Relaxed surfaces of BaSrSi2Ag4S8 (P222)

Miller indices refer to the conventional cell with roughly a = 6.8 Å, b = 6.7 Å, c = 7.8 Å. A slab's termination, or an adsorbate's site, needn't be the most stable one. Unless it was free, the lattice is the bulk crystal's, which may come from another functional.

A (100) slab (8 Ag, 2 Ba, 16 S, 4 Si and 2 Sr atoms), relaxed in r2SCAN+rVV10 with the first 12 atoms held:
32
Lattice="6.7144 0 0 0 7.7441 0 0 0 28.5198" pbc="T T F"
Ba 0 0 12.539
Ag 3.357 2.286 12.539
Si 0 3.872 12.539
Ag 3.357 5.458 12.539
S 1.249 2.717 13.823
S 5.465 5.027 13.823
S 4.574 1.229 14.697
S 2.14 6.515 14.697
Si 3.357 0 15.938
Ag 0 1.615 15.938
Sr 3.357 3.872 15.938
Ag 0 6.129 15.938
S 4.469 1.407 7.819
S 2.245 6.337 7.819
Si 3.357 0 8.959
Ag 6.57 1.408 9.089
Ag 0.144 6.336 9.089
Sr 3.357 3.872 9.299
S 2.038 1.19 10.227
S 4.677 6.554 10.227
S 5.459 2.705 11.276
S 1.255 5.039 11.276
S 2.125 1.226 17.161
S 4.589 6.518 17.161
S 5.388 2.732 18.183
S 1.326 5.012 18.183
Ba 0 0 19.284
Ag 3.208 2.469 19.332
Ag 3.506 5.275 19.332
Si 0 3.872 19.489
S 1.162 2.569 20.688
S 5.553 5.175 20.688

A (101) slab (24 Ag, 6 Ba, 48 S, 12 Si and 6 Sr atoms), relaxed in r2SCAN+rVV10 with the first 44 atoms held:
96
Lattice="10.3037 0 0 0 13.4288 0 0 0 31.125" pbc="T T F"
S 2.136 2.14 12.198
S 7.372 5.465 12.181
S 2.136 8.855 12.198
S 7.372 12.18 12.181
Ba 4.483 0 13.008
Sr 9.635 3.357 13.008
Ba 4.483 6.714 13.008
Sr 9.635 10.072 13.008
S 6.831 2.14 13.819
S 1.594 5.465 13.836
S 6.831 8.855 13.819
S 1.594 12.18 13.836
Ag 7.939 0 14.497
Ag 2.766 3.357 14.516
Ag 7.939 6.714 14.497
Ag 2.766 10.072 14.516
S 10.162 1.249 15.359
S 4.983 4.574 15.441
S 10.162 7.964 15.359
S 4.983 11.288 15.441
Si 1.573 0 15.562
Si 6.725 3.357 15.562
Si 1.573 6.714 15.562
Si 6.725 10.072 15.562
S 8.467 4.574 15.684
S 8.467 11.288 15.684
S 3.288 1.249 15.766
S 3.288 7.964 15.766
Ag 5.511 0 16.628
Ag 0.381 3.357 16.609
Ag 5.511 6.714 16.628
Ag 0.381 10.072 16.609
S 6.62 2.14 17.306
S 1.552 5.465 17.289
S 6.62 8.855 17.306
S 1.552 12.18 17.289
Ba 8.967 0 18.117
Sr 3.815 3.357 18.117
Ba 8.967 6.714 18.117
Sr 3.815 10.072 18.117
S 1.01 2.14 18.927
S 6.078 5.465 18.944
S 1.01 8.855 18.927
S 6.078 12.18 18.944
Ba 0.016 13.392 8.233
Sr 5.2 10.006 8.513
S 2.4 9.005 8.607
S 7.377 12.17 8.629
S 2.1 2.1 8.677
S 7.326 5.528 8.665
Ag 8.403 3.542 9.599
Ag 3.118 6.837 9.56
Ag 8.452 10.208 9.641
Ag 3.289 0.227 9.651
S 5.61 1.24 10.288
Si 2.109 3.374 10.422
S 0.373 4.562 10.397
Si 7.423 6.675 10.391
S 5.637 7.935 10.366
Si 2.213 10.061 10.439
S 0.462 11.303 10.401
Si 7.283 13.421 10.436
S 8.987 1.292 10.527
S 3.778 4.683 10.479
S 9.032 8.08 10.626
S 3.86 11.444 10.579
Ag 5.989 3.577 11.153
Ag 0.862 6.775 11.435
Ag 6.212 10.024 11.634
Ag 0.909 0.041 11.653
Ag 7.239 3.309 19.491
Ag 2.237 6.756 19.472
Ag 2.285 0.061 19.69
Ag 7.461 10.292 19.972
S 4.418 1.365 20.499
S 9.59 4.73 20.546
S 4.464 8.007 20.598
S 9.672 11.397 20.646
Si 0.934 3.347 20.686
S 2.685 4.589 20.724
Si 6.167 6.706 20.688
Si 1.038 10.088 20.703
S 2.774 11.276 20.728
Si 6.027 13.389 20.734
S 7.814 1.22 20.759
S 7.84 7.954 20.837
Ag 4.998 3.494 21.484
Ag 10.161 6.941 21.474
Ag 5.047 10.256 21.526
Ag 0.028 0.122 21.565
S 1.047 8.814 22.448
S 0.746 2.29 22.518
S 6.073 5.456 22.495
S 6.124 12.242 22.46
Sr 8.251 3.291 22.612
Ba 3.13 6.678 22.892

A (001) slab (8 Ag, 2 Ba, 16 S, 4 Si and 2 Sr atoms), relaxed in r2SCAN+rVV10 with the first 12 atoms held:
32
Lattice="6.7144 0 0 0 6.7968 0 0 0 30.6178" pbc="T T F"
Ba 0 0 13.358
Si 3.357 3.398 13.358
S 2.14 2.158 14.588
S 4.574 4.639 14.588
Ag 0 3.398 14.974
Ag 3.357 0 15.644
S 5.465 1.284 16.076
S 1.249 5.513 16.076
Si 0 0 17.23
Sr 3.357 3.398 17.23
S 1.249 1.284 18.385
S 5.465 5.513 18.385
S 5.376 1.278 8.235
S 1.338 5.519 8.235
Ag 3.357 0 8.274
Si 0 0 9.307
Sr 3.357 3.398 9.661
S 1.218 1.295 10.549
S 5.496 5.502 10.549
Ag 3.357 0 11.258
Ag 0 3.398 11.456
S 4.574 2.142 12.154
S 2.14 4.655 12.154
Ag 3.357 0 19.001
Ag 0 3.398 19.295
S 4.548 2.138 19.928
S 2.166 4.659 19.928
Ba 0 0 21.04
Si 3.357 3.398 21.211
Ag 0 3.398 22.296
S 2.046 2.171 22.361
S 4.668 4.626 22.361

A (010) slab (8 Ag, 2 Ba, 16 S, 4 Si and 2 Sr atoms), relaxed in r2SCAN+rVV10 with the first 12 atoms held:
32
Lattice="6.7968 0 0 0 7.7441 0 0 0 28.3377" pbc="T T F"
Ba 0 0 12.474
Ag 3.398 1.615 12.474
Si 0 3.872 12.474
Ag 3.398 6.129 12.474
S 5.513 2.717 13.723
S 1.284 5.027 13.723
S 2.158 1.229 14.614
S 4.639 6.515 14.614
Si 3.398 0 15.831
Ag 0 2.286 15.831
Sr 3.398 3.872 15.831
Ag 0 5.458 15.831
S 2.273 1.402 7.824
S 4.523 6.342 7.824
Si 3.398 0 8.938
Ag 0.188 1.419 9.173
Ag 6.609 6.325 9.173
Sr 3.398 3.872 9.352
S 4.716 1.175 10.233
S 2.081 6.569 10.233
S 1.289 2.708 11.247
S 5.508 5.036 11.247
S 4.664 1.221 17.019
S 2.133 6.523 17.019
S 1.334 2.752 18.03
S 5.463 4.993 18.03
Ba 0 0 19.064
Ag 3.6 2.463 19.093
Ag 3.197 5.281 19.093
Si 0 3.872 19.357
S 5.625 2.566 20.526
S 1.172 5.178 20.526
